Relaxed structures: amorphous SiO2/HfO2 with an oxide layer of 75% Ag and 25% Sc

Each slab has the added oxide between SiO2 below and HfO2 above. Learned potentials melted, quenched and relaxed it. DFT then relaxed only its middle, for up to 12 steps.

A slab (Ag6Hf24O102Sc2Si24), relaxed in r2SCAN:
158
Lattice="10.5 0 0 0 10.5 0 0 0 29" pbc="T T F"
O 4.819 0.511 5.47
O 2.461 5.691 5.633
O 5.513 8.206 5.622
O 1.726 8.403 5.737
O 7.354 10.024 5.738
O 10.147 10.12 5.71
O 2.208 0.648 5.798
O 3.628 3.132 5.824
O 5.112 5.533 5.811
O 7.657 6.452 5.775
O 10.402 6.494 6.004
Si 3.611 1.467 6.146
Si 5.764 9.775 6.065
Si 3.704 4.766 6.236
Si 6.106 6.777 6.214
Si 1.202 9.896 6.216
Si 1.471 6.856 6.271
Si 8.765 9.824 6.554
Si 8.962 6.721 6.746
O 8.879 8.307 7.151
O 8.666 0.412 7.744
O 3.866 1.414 7.747
O 5.441 9.821 7.672
O 6.324 6.992 7.819
O 1.096 9.805 7.821
O 8.414 3.063 7.892
O 3.632 4.993 7.857
O 1.766 6.825 7.88
O 8.94 5.704 8.025
Si 7.987 1.631 8.541
Si 5.03 0.634 8.564
O 6.371 1.542 8.614
Si 3.048 6.274 8.702
Si 8.961 4.293 8.822
O 4.09 7.516 8.9
O 1.25 1.52 8.974
O 0.04 3.918 9.183
Si 5.649 7.103 9.287
Si 1.076 10.432 9.293
Si 0.978 2.812 9.9
O 4.503 0.351 10.033
O 5.781 5.626 10.009
O 8.427 1.597 10.101
O 8.154 4.51 10.173
O 2.484 5.959 10.179
O 2.212 9.685 10.151
O 2.402 3.401 10.342
O 6.313 8.203 10.287
O 10.265 10.282 10.271
Si 6.753 4.71 10.984
Si 9.609 1.044 11.072
Si 3.455 10.142 11.075
O 0.215 2.231 11.212
Si 2.629 4.746 11.24
Ag 10.426 6.714 11.376
O 6.353 3.234 11.505
O 4.208 8.831 11.665
Si 5.835 8.893 11.717
O 3.981 4.663 12.04
O 6.361 10.375 11.991
Ag 4.288 2.443 12.216
O 1.301 4.902 12.181
O 3.081 0.617 12.264
O 7.171 5.61 12.254
O 8.945 0.89 12.514
Sc 7.045 1.606 12.539
O 8.856 7.767 12.467
Si 7.583 6.972 12.996
O 6.277 7.942 12.973
Ag 1.848 1.744 13.487
Ag 4.378 6.072 13.532
O 9.873 5.381 13.709
Si 0.888 4.737 13.772
Ag 9.319 9.487 13.864
O 0.719 3.25 14.339
O 6.883 2.212 14.504
O 1.856 5.712 14.618
O 7.708 6.519 14.607
Ag 9.098 2.663 14.827
Si 9.221 5.989 15.062
O 4.258 7.557 15.056
O 10.138 7.251 15.541
O 4.74 1.13 15.624
Si 5.724 2.388 15.649
O 4.898 3.81 15.622
O 9.807 10.275 15.878
Hf 2.535 6.968 16.028
O 9.232 4.832 16.169
Hf 5.877 7.533 16.249
O 7.549 8.542 16.471
Sc 3.519 10.487 16.647
Hf 9.411 8.462 16.933
O 2.242 8.785 16.883
O 2.001 1.201 17.143
O 6.305 2.659 17.228
O 5.115 9.11 17.167
O 6.508 5.907 17.294
O 3.964 6.233 17.306
Hf 10.44 0.885 17.383
Hf 5.065 4.439 17.529
O 1.411 6.008 17.485
O 0.395 2.969 17.641
Hf 10.218 4.842 17.964
O 8.732 1.422 18.209
O 9.129 6.764 18.233
O 10.465 9.536 18.255
O 3.452 3.956 18.605
O 3.598 0.065 18.726
Hf 1.982 2.582 18.887
Hf 7.332 2.399 19.022
O 8.61 4.227 19.003
Hf 1.897 9.368 19.023
Hf 7.487 6.012 19.095
Hf 2.598 6.198 19.135
Hf 5.205 9.4 19.115
O 3.594 7.993 19.327
O 6.123 4.303 19.415
O 6.184 0.722 19.542
O 1.066 0.841 19.538
O 6.331 7.696 19.533
O 1.081 4.39 19.566
O 1.124 7.563 19.587
O 2.249 2.483 21.182
O 7.502 2.484 21.2
O 2.244 5.982 21.181
O 7.497 5.987 21.199
O 2.25 9.497 21.183
O 7.505 9.493 21.2
O 4.976 2.486 21.392
O 10.219 2.484 21.386
O 4.971 5.988 21.385
O 10.217 5.983 21.382
O 4.977 9.489 21.391
O 10.222 9.485 21.387
Hf 0.837 0.736 21.668
Hf 6.091 0.737 21.685
Hf 0.833 4.234 21.665
Hf 6.087 4.236 21.681
Hf 0.831 7.734 21.664
Hf 6.086 7.737 21.682
Hf 3.496 2.485 22.772
Hf 8.754 2.481 22.782
Hf 3.495 5.985 22.77
Hf 8.751 5.982 22.781
Hf 3.499 9.489 22.77
Hf 8.756 9.484 22.782
O 2.205 0.741 23.143
O 2.202 4.237 23.139
O 2.203 7.738 23.133
O 4.646 0.736 23.204
O 7.46 0.736 23.161
O 9.903 0.733 23.203
O 4.642 4.239 23.2
O 7.455 4.235 23.155
O 9.899 4.233 23.2
O 4.641 7.736 23.201
O 7.456 7.736 23.156
O 9.899 7.73 23.198

A slab (Ag6Hf24O102Sc2Si24), relaxed in r2SCAN:
158
Lattice="10.5 0 0 0 10.5 0 0 0 29" pbc="T T F"
O 3.666 2.724 5.53
O 3.032 5.545 5.454
O 1.016 7.548 5.488
O 10.329 9.98 5.679
O 8.821 7.913 5.755
O 4.324 0.111 5.915
O 6.169 8.656 5.879
O 1.853 0.997 6.062
O 6.963 6.157 6.119
Si 2.386 6.914 6.136
O 3.54 8.05 6.116
O 9.912 2.078 6.175
Si 3.625 4.202 6.22
Si 10.304 8.427 6.157
Si 3.38 1.358 6.382
Si 7.364 7.682 6.422
Si 0.332 0.782 6.497
Si 4.714 9.126 6.46
O 7.902 3.769 6.607
O 5.187 4.408 6.587
O 10.488 4.592 6.899
Si 9.413 3.357 7.042
Si 6.7 4.818 6.965
O 2.556 3.998 7.443
O 1.871 6.428 7.619
O 10.494 8.426 7.787
Si 1.29 4.928 7.855
O 3.558 1.579 7.989
O 7.48 7.823 8.022
O 0.295 0.471 8.101
O 4.841 9.188 8.061
O 9.469 2.91 8.603
O 6.757 5.049 8.576
Si 10.331 9.633 8.876
O 4.723 3.605 9.203
Si 4.323 2.018 9.354
O 0.824 4.647 9.391
O 5.459 0.857 9.467
Si 7.644 8.385 9.523
O 8.845 9.496 9.524
Si 4.989 9.787 9.556
Si 5.757 4.695 9.774
Si 10.342 3.402 9.911
O 0.956 9.302 9.967
O 6.292 9.025 10.153
O 5.316 6.184 10.382
O 3.592 9.636 10.393
O 0.768 2.217 10.519
O 7.94 7.082 10.463
O 3.606 1.957 10.784
O 6.862 4.507 10.973
Si 2.095 9.441 11.101
O 9.533 4.032 11.15
Si 6.803 6.143 11.174
Ag 0.81 6.277 11.534
O 1.553 0.211 12.017
O 2.096 8.119 12.015
Si 1.092 1.782 12.079
Si 3.879 2.113 12.408
Si 9.219 3.544 12.733
O 6.848 6.517 12.709
O 2.337 2.506 12.835
O 4.804 3.384 12.776
O 10.297 2.263 12.933
O 4.448 0.779 13.117
O 7.809 2.928 13.078
Ag 4.01 7.942 13.075
O 6.075 8.828 13.495
Ag 3.616 4.928 13.627
O 9.52 4.89 13.582
O 8.736 8.338 13.727
Si 7.2 7.709 13.752
Sc 6.263 3.304 14.359
Ag 1.912 9.436 14.423
Hf 5.477 10.413 14.653
O 2.939 6.552 14.778
O 6.447 1.532 15.077
O 7.26 6.862 15.12
Ag 8.79 1.602 15.187
Si 9.014 9.034 15.224
O 10.302 10.008 15.321
Hf 9.031 5.758 15.394
O 0.513 5.867 15.538
Ag 5.058 6.597 15.505
O 3.909 9.616 15.512
O 7.671 4.213 15.6
O 7.527 9.624 15.64
O 4.825 3.775 15.825
Si 1.927 6.385 16.012
O 9.41 7.896 16.339
O 1.912 7.765 16.919
O 2.481 5.356 17.207
O 5.541 0.178 17.377
O 8.948 5.397 17.412
O 5.647 5.527 17.546
O 5.573 8.164 17.451
Hf 0.34 9.207 17.513
Sc 3.811 9.265 17.523
O 1.973 10.368 17.463
Hf 4.108 4.06 17.602
Hf 7.297 4.143 17.622
Hf 7.162 9.432 17.721
O 9.092 10.242 17.698
O 8.211 2.43 17.883
O 3.461 2.28 18.302
O 5.753 3.16 18.558
O 0.393 2.323 18.779
O 0.27 7.727 18.874
Hf 1.955 1.174 19.008
Hf 5.351 1.288 19.011
Hf 9.255 1.263 19.026
Hf 2.067 6.463 19.01
Hf 5.571 6.816 19.017
O 3.667 7.734 19.025
O 7.542 7.823 18.969
Hf 9.166 6.462 19.078
O 7.184 0.188 19.435
O 3.768 5.203 19.477
O 7.399 5.23 19.485
O 0.361 5.314 19.546
O 0.354 10.321 19.491
O 3.809 10.498 19.488
O 2.06 1.16 21.138
O 5.567 1.162 21.133
O 9.07 1.156 21.142
O 2.057 6.408 21.139
O 5.566 6.407 21.135
O 9.062 6.406 21.138
O 2.061 3.883 21.327
O 5.564 3.886 21.328
O 9.061 3.879 21.328
O 2.065 9.135 21.33
O 5.569 9.137 21.318
O 9.071 9.132 21.33
Hf 0.31 5.002 21.62
Hf 3.811 5.003 21.62
Hf 7.315 5.003 21.622
Hf 0.318 10.255 21.628
Hf 3.818 10.255 21.616
Hf 7.321 10.255 21.617
Hf 2.063 2.419 22.719
Hf 5.565 2.42 22.717
Hf 9.063 2.418 22.723
Hf 2.062 7.669 22.719
Hf 5.565 7.672 22.712
Hf 9.064 7.667 22.72
O 0.318 1.13 23.099
O 3.819 1.131 23.084
O 7.315 1.131 23.086
O 0.311 3.57 23.148
O 3.812 3.571 23.147
O 0.312 6.378 23.091
O 3.812 6.383 23.084
O 7.315 6.381 23.091
O 3.818 8.822 23.141
O 7.313 8.822 23.142
O 7.313 3.572 23.152
O 0.315 8.82 23.155

A slab (Ag6Hf24O102Sc2Si24), relaxed in r2SCAN:
158
Lattice="10.5 0 0 0 10.5 0 0 0 29" pbc="T T F"
O 9.397 2.346 5.445
O 0.727 4.237 5.479
O 8.346 4.826 5.452
Si 9.644 3.925 5.847
O 1.41 1.772 5.915
O 10.32 10.194 5.936
O 3.377 3.662 6.122
O 6.551 6.678 6.059
Si 10.37 1.303 6.231
Si 1.814 3.294 6.325
O 2.364 9.515 6.44
Si 7.235 5.285 6.568
O 6.019 4.172 6.713
O 4.699 8.564 6.664
Si 0.819 9.331 6.891
O 4.219 6.012 6.983
Si 4.443 4.417 7.106
Si 5.361 7.169 7.051
O 0.429 7.787 7.219
O 9.6 4.135 7.434
Si 3.451 9.07 7.568
O 9.992 1.498 7.812
O 1.483 3.366 7.923
O 7.773 5.666 8.078
O 2.749 7.837 8.406
O 0.869 9.965 8.391
O 4.112 3.984 8.631
Si 0.24 4.218 8.552
Si 1.226 7.245 8.568
O 5.928 7.349 8.578
O 4.053 10.207 8.571
O 0.948 5.666 8.664
Si 10.428 0.563 9.066
Si 7.3 6.777 9.178
O 8.277 8.033 9.344
O 6.567 10.135 9.303
O 7.164 3.151 9.528
O 4.981 1.795 9.629
O 9.07 10.41 9.59
Si 5.112 0.182 9.679
Si 5.496 3.284 9.654
O 9.84 3.786 9.862
O 0.706 7.863 9.994
Si 7.849 9.456 10.057
O 0.646 1.25 10.324
Ag 2.702 4.27 10.307
Si 8.479 3.203 10.592
O 6.973 6.207 10.641
O 5.333 4.19 10.989
O 4.73 10.265 11.176
O 8.874 1.808 11.377
Si 0.967 8.62 11.41
O 2.335 9.456 11.398
O 7.559 9.321 11.609
Si 10.235 0.928 11.662
Si 6.565 5.053 11.688
O 7.901 4.135 11.795
O 10.329 9.78 11.816
O 1.605 3.762 11.939
O 3.001 1.447 12.245
Si 3.44 10.379 12.162
O 0.956 7.434 12.496
Si 1.862 2.47 12.768
O 0.496 1.524 12.972
O 6.099 5.628 13.095
Ag 8.676 8.383 13.171
Ag 6.029 8.949 13.294
O 3.848 9.829 13.578
O 3.775 4.924 14.03
Si 0.897 6.971 14.065
O 1.177 5.402 14.226
O 2.026 2.89 14.377
Si 5.087 5.819 14.398
O 4.823 7.383 14.629
O 9.937 7.448 14.637
Si 2.397 4.485 14.775
O 1.916 7.857 14.962
O 9.677 0.079 15.107
O 9.45 2.975 15.275
Hf 0.294 1.711 15.448
Ag 7.744 4.075 15.422
Sc 3.659 9.012 15.394
Ag 7.614 10.363 15.439
Ag 7.394 7.577 15.53
O 5.865 5.22 15.702
Sc 0.341 9.076 15.738
O 1.871 10.436 15.766
O 5.59 9.924 15.905
O 2.549 4.51 16.342
O 0.615 1.612 17.434
O 3.599 9.229 17.491
O 7.055 1.264 17.598
O 7.416 6.79 17.645
O 0.375 9.327 17.639
O 3.722 1.319 17.707
O 0.122 4.182 17.736
O 3.753 6.521 17.705
Hf 5.405 0.18 17.765
Hf 5.596 5.52 17.819
O 0.22 6.657 17.785
Hf 1.991 0.044 17.939
O 7.226 4.184 18.012
Hf 1.841 5.36 18.024
Hf 9.001 5.261 18.225
O 4.692 4.005 18.572
O 5.663 9.118 19.046
Hf 7.436 2.43 19.187
Hf 0.223 2.659 19.192
Hf 3.729 7.922 19.18
Hf 3.671 2.559 19.304
O 2.033 3.818 19.311
Hf 7.348 7.989 19.334
Hf 0.211 8.086 19.256
O 8.935 9.049 19.321
O 2.055 9.112 19.483
O 9.051 3.831 19.613
O 1.933 1.287 19.681
O 9.08 1.369 19.675
O 5.525 1.474 19.694
O 2.07 6.591 19.701
O 5.571 6.565 19.65
O 9.004 6.544 19.768
O 0.274 2.481 21.361
O 3.78 2.477 21.359
O 7.28 2.479 21.36
O 0.273 7.732 21.373
O 3.779 7.729 21.371
O 7.281 7.731 21.372
O 0.282 5.205 21.567
O 3.782 5.204 21.563
O 7.284 5.204 21.564
O 0.281 10.453 21.56
O 3.781 10.45 21.557
O 7.282 10.451 21.56
Hf 2.031 1.066 21.842
Hf 5.533 1.065 21.842
Hf 9.031 1.069 21.845
Hf 2.032 6.318 21.856
Hf 5.534 6.317 21.856
Hf 9.031 6.322 21.86
Hf 0.282 3.729 22.948
Hf 3.782 3.728 22.945
Hf 7.283 3.728 22.948
Hf 0.281 8.985 22.955
Hf 3.782 8.984 22.951
Hf 7.282 8.983 22.954
O 2.031 2.436 23.313
O 5.532 2.434 23.314
O 9.03 2.436 23.32
O 2.029 7.689 23.326
O 5.531 7.688 23.328
O 9.029 7.689 23.334
O 2.035 4.876 23.379
O 5.532 4.875 23.378
O 9.033 4.877 23.38
O 2.033 10.131 23.373
O 5.53 10.131 23.374
O 9.032 10.132 23.376

A slab (Ag6Hf24O102Sc2Si24), relaxed in r2SCAN:
158
Lattice="10.5 0 0 0 10.5 0 0 0 28" pbc="T T F"
O 9.19 0.723 5.175
O 6.332 1.3 5.154
O 3.861 0.31 5.318
O 1.359 10.039 5.401
O 3.289 8.157 5.581
O 3.444 5.372 5.734
Si 7.74 1.018 5.929
Si 10.483 0.13 6.046
Si 4.929 1.329 6.008
Si 2.856 9.693 5.964
O 4.402 2.863 6.088
Si 3.821 6.833 6.36
O 5.456 6.79 6.378
O 7.414 4.981 6.647
O 1.947 3.514 6.733
Si 3.469 4.04 6.684
O 8.003 7.577 6.743
O 7.447 10.14 6.711
O 0.426 1.409 6.916
O 7.867 2.301 6.915
O 9.841 3.925 6.882
O 9.927 9.384 6.919
Si 6.879 6.454 7.072
Si 0.567 2.962 7.308
Si 8.284 3.799 7.343
Si 8.409 9.022 7.349
O 5.157 0.792 7.542
O 3.045 9.826 7.594
O 3.082 6.84 7.839
O 3.98 4.497 8.189
O 5.314 8.679 8.362
Si 4.472 10.071 8.367
O 6.716 6.516 8.691
O 0.556 2.949 8.926
O 8.104 3.951 8.935
O 8.279 9.181 8.941
Si 3.471 5.827 8.994
Si 5.79 7.555 9.487
O 2.081 5.475 9.689
O 3.999 10.354 9.907
O 4.501 6.681 9.963
Si 7.428 3.765 10.423
Si 0.766 2.436 10.46
Si 8.24 8.896 10.505
O 1.929 1.291 10.604
O 5.851 4.257 10.592
O 6.763 8.134 10.695
O 1.651 9.068 10.689
O 7.364 2.135 10.771
O 9.572 8.018 10.911
O 9.936 1.724 11.029
Si 2.678 10.367 10.952
Si 1.881 5.191 11.259
O 1.064 3.782 11.382
O 8.42 4.491 11.424
O 8.18 10.239 11.366
Si 0.622 8.116 11.544
Si 8.497 1.328 11.651
O 3.385 4.989 11.82
O 1.125 6.561 11.795
Ag 5.449 0.887 11.852
Si 4.97 4.578 11.956
Ag 8.063 6.479 12.365
O 3.335 10.256 12.414
O 4.929 3.148 12.73
O 5.717 5.753 12.746
O 0.406 8.87 12.935
O 8.356 1.57 13.214
Ag 9.435 4.116 13.329
Ag 5.429 7.501 13.8
O 0.464 0.706 14.245
Si 4.704 2.583 14.268
O 5.764 1.34 14.387
O 3.304 1.82 14.424
Si 0.377 9.573 14.388
Ag 6.981 5.155 14.532
Sc 3.572 10.366 14.517
Ag 9.314 6.901 14.863
O 5.183 9.172 14.937
O 1.134 3.368 15.017
O 9.453 9.096 15.032
Sc 7.597 1.214 15.082
O 1.8 9.167 15.091
O 5.081 3.813 15.245
Si 0.382 1.964 15.267
O 9.16 4.879 15.377
O 9.335 2.174 15.737
O 7.387 10.341 16.609
O 1.082 1.652 16.726
O 3.575 10.234 16.739
O 7.077 2.467 16.836
Hf 2.036 3.497 16.903
O 7.012 4.982 16.918
O 0.176 7.5 16.917
O 3.776 7.734 16.94
O 7.176 7.777 16.912
Hf 5.452 9.013 16.928
O 3.804 2.396 17.045
Hf 8.776 3.869 17.042
O 0.207 9.968 17.129
Hf 1.959 8.896 17.202
Hf 8.948 8.98 17.187
Hf 5.336 3.77 17.32
O 3.412 4.926 17.315
O 0.468 4.557 17.562
Hf 3.695 1.004 18.433
Hf 7.24 1.111 18.399
Hf 7.141 6.387 18.425
O 5.512 10.454 18.412
Hf 0.255 0.958 18.503
Hf 0.058 6.304 18.474
Hf 3.853 6.482 18.488
O 8.817 5.22 18.61
O 9.069 2.425 18.718
O 8.875 10.392 18.7
O 5.452 5.23 18.788
O 1.953 7.401 18.843
O 2.032 10.274 18.775
O 1.946 2.455 18.891
O 5.535 2.454 18.94
O 8.958 7.706 18.885
O 5.475 7.77 18.88
O 0.229 1.295 20.564
O 3.726 1.296 20.566
O 7.228 1.295 20.565
O 0.23 6.546 20.569
O 3.727 6.545 20.569
O 7.225 6.547 20.569
O 0.227 3.817 20.757
O 3.727 3.818 20.762
O 7.228 3.818 20.76
O 0.227 9.067 20.76
O 3.73 9.07 20.759
O 7.226 9.067 20.763
Hf 1.976 2.7 21.05
Hf 5.477 2.7 21.05
Hf 8.977 2.699 21.049
Hf 1.978 7.95 21.053
Hf 5.476 7.948 21.055
Hf 8.977 7.949 21.054
Hf 0.228 0.034 22.146
Hf 3.729 0.034 22.147
Hf 7.228 0.033 22.148
Hf 0.228 5.283 22.148
Hf 7.227 5.283 22.149
Hf 3.726 5.284 22.151
O 1.976 1.323 22.522
O 5.478 1.318 22.517
O 8.977 1.319 22.518
O 1.977 6.574 22.525
O 5.474 6.569 22.525
O 8.977 6.57 22.523
O 1.974 4.132 22.576
O 5.478 4.128 22.579
O 8.978 4.13 22.577
O 1.979 9.384 22.575
O 5.476 9.377 22.584
O 8.978 9.38 22.58

A slab (Ag6Hf24O102Sc2Si24), relaxed in r2SCAN:
158
Lattice="10.5 0 0 0 10.5 0 0 0 28" pbc="T T F"
O 3.067 4.83 5.012
O 5.625 4.54 5.131
O 4.667 7.1 5.08
O 2.52 8.545 5.207
O 5.421 1.825 5.392
O 1.335 2.779 5.421
Si 4.436 5.567 5.526
O 0.04 7.7 5.541
O 4.965 9.688 5.524
O 0.708 10.421 5.464
O 9.241 5.176 5.652
Si 4.02 8.399 5.816
O 3.071 0.876 5.913
O 7.597 3.036 5.891
Si 1.106 8.886 5.924
Si 1.522 1.25 6.027
Si 5.995 3.208 5.996
Si 2.011 4.146 6.054
Si 4.64 0.647 6.158
Si 10.241 6.297 6.319
O 1.077 5.396 6.507
Si 8.636 4.002 6.621
O 4.352 5.691 7.146
O 9.753 3.099 7.362
O 2.792 3.655 7.407
O 3.855 8.33 7.446
O 5.402 3.393 7.521
O 1.115 1.322 7.572
O 1.316 8.785 7.551
O 5.012 0.699 7.742
O 9.558 6.74 7.739
O 7.817 4.798 7.778
Si 4.153 4.334 8.005
Si 10.461 2.067 8.38
Si 2.661 8.774 8.468
Si 8.626 5.834 8.707
O 3.114 10.181 9.059
O 9.606 0.956 9.202
Si 4.647 0.201 9.26
O 3.947 4.618 9.531
O 0.417 3.037 9.628
O 9.913 5.36 9.645
O 2.479 7.724 9.651
O 7.518 6.215 9.82
O 5.895 9.777 9.78
Si 9.954 4.037 10.55
O 4.305 1.042 10.669
Si 9.596 0.454 10.768
O 8.319 3.804 10.753
Ag 2.234 2.152 10.925
O 10.428 9.568 10.899
O 8.048 0.162 11.11
Si 4.275 4.971 11.07
Si 7.379 5.126 11.062
O 5.85 4.712 11.226
Si 2.837 7.759 11.227
Si 6.741 9.735 11.2
O 3.779 6.465 11.458
O 3.667 9.092 11.61
O 7.065 8.231 11.659
O 10.238 1.546 11.797
O 3.441 3.903 11.924
O 0.123 4.049 12.009
O 1.448 7.726 12.047
Si 4.232 0.058 12.073
Si 0.207 8.762 12.311
O 7.862 5.831 12.431
O 5.817 10.357 12.385
O 9.385 7.928 12.735
Si 7.865 7.414 12.827
Si 0.048 2.702 12.991
O 3.448 0.629 13.294
O 0.551 9.854 13.425
O 1.524 2.612 13.675
Hf 3.109 4.281 13.849
O 9.351 2.711 14.037
O 4.689 5.513 13.982
O 1.638 5.489 14.18
O 7.062 7.489 14.25
Ag 3.546 7.363 14.705
Ag 9.54 0.16 14.8
Sc 2.636 1.269 15.035
Ag 6.79 9.632 14.995
O 3.86 2.95 15.104
Ag 1.375 8.937 15.153
O 6.64 3.92 15.439
Hf 6.186 5.837 15.354
O 9.712 7.261 15.456
Hf 0.65 5.808 15.846
Sc 8.576 2.979 15.892
O 6.677 1.051 16.037
O 1.247 0.61 16.188
Hf 5.339 2.489 16.406
O 1.976 7.368 16.425
O 9.848 4.379 16.532
O 4 0.854 16.645
O 4.697 6.038 16.6
O 9.158 1.21 16.687
O 1.99 4.731 17.078
O 7.474 6.154 17.07
Hf 8.965 7.671 17.166
O 7.612 9.171 17.431
O 7.293 2.886 17.796
O 0.053 6.559 17.828
O -0.001 9.075 17.819
Hf 7.531 0.637 17.967
Hf 0.302 0.786 17.982
O 4.614 3.441 17.979
Hf 3.792 5.178 18.137
O 3.473 8.599 18.176
Hf 1.568 7.916 18.292
O 0.519 2.69 18.376
Hf 3.847 10.472 18.448
Hf 0.413 4.57 18.589
Hf 7.238 4.712 18.625
O 5.708 0.537 18.995
Ag 6.14 8.187 19.001
O 2.055 0.455 19.071
O 5.595 5.798 19.137
O 9.094 0.654 19.153
O 9.023 5.281 19.18
O 2.123 6.012 19.175
O 0.349 4.456 20.784
O 3.847 4.454 20.785
O 7.346 4.455 20.783
O 0.348 9.706 20.782
O 3.847 9.704 20.783
O 7.348 9.705 20.78
O 0.35 1.733 20.977
O 3.849 1.732 20.977
O 7.348 1.732 20.976
O 0.349 6.982 20.977
O 3.848 6.981 20.98
O 7.349 6.981 20.976
Hf 2.098 0.619 21.267
Hf 5.598 0.619 21.266
Hf 9.099 0.619 21.265
Hf 2.098 5.868 21.269
Hf 5.598 5.868 21.268
Hf 9.099 5.868 21.267
Hf 0.349 3.204 22.366
Hf 3.849 3.204 22.368
Hf 7.349 3.204 22.367
Hf 0.349 8.455 22.367
Hf 3.85 8.454 22.367
Hf 7.349 8.454 22.364
O 2.096 4.499 22.743
O 5.598 4.5 22.742
O 9.098 4.497 22.74
O 2.096 9.749 22.74
O 5.599 9.75 22.74
O 9.097 9.748 22.737
O 2.099 2.057 22.791
O 5.599 2.058 22.791
O 9.098 2.057 22.79
O 2.099 7.308 22.793
O 5.6 7.309 22.79
O 9.099 7.307 22.792

A slab (Ag6Hf24O102Sc2Si24), relaxed in r2SCAN:
158
Lattice="10.5 0 0 0 10.5 0 0 0 28" pbc="T T F"
O 4.816 9.271 5.009
O 5.303 1.534 5.135
O 2.946 6.941 5.232
O 7.318 10.379 5.22
O 1.127 8.597 5.323
O 5.71 4.229 5.436
Si 5.718 0.02 5.583
O 1.994 0.681 5.653
O 5.503 6.865 5.717
Si 4.252 7.87 5.725
O 0.053 6.23 5.799
O 7.854 5.862 5.935
Si 1.434 7.113 5.918
O 9.991 10.393 5.926
Si 5.011 2.874 6.017
O 3.381 3.003 5.983
O 0.699 2.908 6.093
Si 8.499 0.38 6.232
O 8.59 2.023 6.21
Si 6.28 5.552 6.224
Si 1.025 9.971 6.152
Si 2.096 2.129 6.409
Si 9.253 5.872 6.767
Si 9.8 2.844 6.94
O 5.594 0.103 7.206
O 3.852 8.416 7.192
O 9.397 4.352 7.306
O 1.685 7.072 7.538
O 5.571 2.79 7.562
O 1.512 9.627 7.682
O 8.112 10.235 7.676
O 6.005 5.307 7.825
O 2.183 1.842 8.013
O 9.069 6.907 8.031
Si 2.499 8.381 8.073
O 10.091 1.973 8.276
Si 6.66 10.375 8.388
Si 5.738 3.947 8.701
O 6.283 8.953 9.031
Si 1.01 2.313 9.08
O 1.056 3.919 9.504
O 6.815 0.941 9.559
O 4.388 3.999 9.615
Si 8.792 6.81 9.617
O 2.951 8.296 9.631
O 6.95 3.648 9.746
O 9.425 5.399 10.119
O 9.586 8.099 10.155
O 7.315 7.006 10.307
O 1.107 1.43 10.42
Si 0.457 5.043 10.548
Si 6.505 8.412 10.527
O 1.104 6.57 10.654
O 9.168 0.749 10.927
Si 7.574 0.621 10.957
O 3.852 6.117 10.95
Si 3.587 7.706 11.038
Si 4.216 4.578 11.132
Si 0.267 7.899 11.242
O 0.845 9.462 11.221
O 5.1 8.263 11.25
Si 0.202 0.493 11.386
Si 6.997 3.484 11.382
O 7.234 9.6 11.41
O 6.87 1.827 11.834
O 5.628 4.238 11.892
O 0.585 4.414 12.046
O 3.093 3.891 12.054
O 8.288 3.926 12.124
O 2.804 8.153 12.361
O 10.201 7.624 12.693
Ag 5.07 1.08 12.771
O 0.419 0.695 12.96
Ag 8.959 5.764 12.959
Si 1.873 4.338 13.074
Sc 1.861 9.659 13.294
O 3.318 0.461 13.705
Ag 9.582 2.476 13.768
O 2.059 5.699 13.883
O 1.707 3.109 14.13
Ag 6.551 5.002 14.17
Ag 10.063 7.424 14.777
O 8.273 3.858 14.949
Hf 3.091 1.972 14.999
O 4.735 3.032 15.029
O 1.682 8.775 15.043
O 4.737 5.943 15.129
Sc 3.052 6.926 15.083
O 2.683 0.61 16.541
Hf 4.674 4.428 16.497
Ag 4.988 9.552 16.456
O 2.757 5.628 16.736
O 6.846 0.279 16.758
O 10.28 2.926 16.762
O 2.891 3.134 16.773
Hf 8.552 4.174 16.805
O 10.161 5.506 16.823
O 9.935 8.202 16.755
O 10.082 0.146 16.889
O 6.805 7.972 16.879
O 6.614 4.98 16.999
O 3.295 8.222 16.959
Hf 1.321 9.462 16.993
Hf 1.246 4.188 17.309
Hf 8.282 9.376 17.308
O 5.013 2.783 17.969
O 8.177 2.639 18.11
Hf 6.489 1.462 18.318
Hf 3.113 1.622 18.33
Hf 10.079 1.571 18.299
Hf 6.749 6.607 18.285
Hf 2.946 6.873 18.365
Hf 10.041 6.892 18.373
O 1.256 8.065 18.498
O 1.341 2.781 18.74
O 4.784 5.936 18.653
O 1.424 0.248 18.761
O 8.428 5.467 18.765
O 8.379 8.008 18.803
O 8.359 0.224 18.869
O 4.74 0.349 18.851
O 1.319 5.54 18.861
O 3.087 1.455 20.469
O 6.583 1.452 20.471
O 10.088 1.451 20.476
O 3.089 6.705 20.477
O 6.585 6.701 20.48
O 10.084 6.701 20.48
O 3.082 4.178 20.672
O 6.583 4.177 20.671
O 10.088 4.174 20.671
O 3.083 9.43 20.675
O 6.586 9.424 20.67
O 10.084 9.425 20.666
Hf 1.333 0.041 20.956
Hf 4.836 0.039 20.957
Hf 8.334 0.04 20.957
Hf 1.335 5.29 20.964
Hf 4.834 5.292 20.965
Hf 8.337 5.291 20.962
Hf 3.084 2.702 22.057
Hf 6.583 2.704 22.055
Hf 10.085 2.705 22.058
Hf 3.084 7.955 22.061
Hf 6.586 7.953 22.062
Hf 10.085 7.957 22.059
O 1.342 1.409 22.43
O 4.836 1.409 22.429
O 8.328 1.412 22.427
O 1.341 6.662 22.433
O 4.835 6.658 22.439
O 8.337 6.661 22.435
O 1.333 3.849 22.49
O 4.83 3.849 22.485
O 8.336 3.851 22.482
O 1.33 9.102 22.484
O 4.836 9.099 22.483
O 8.336 9.102 22.483
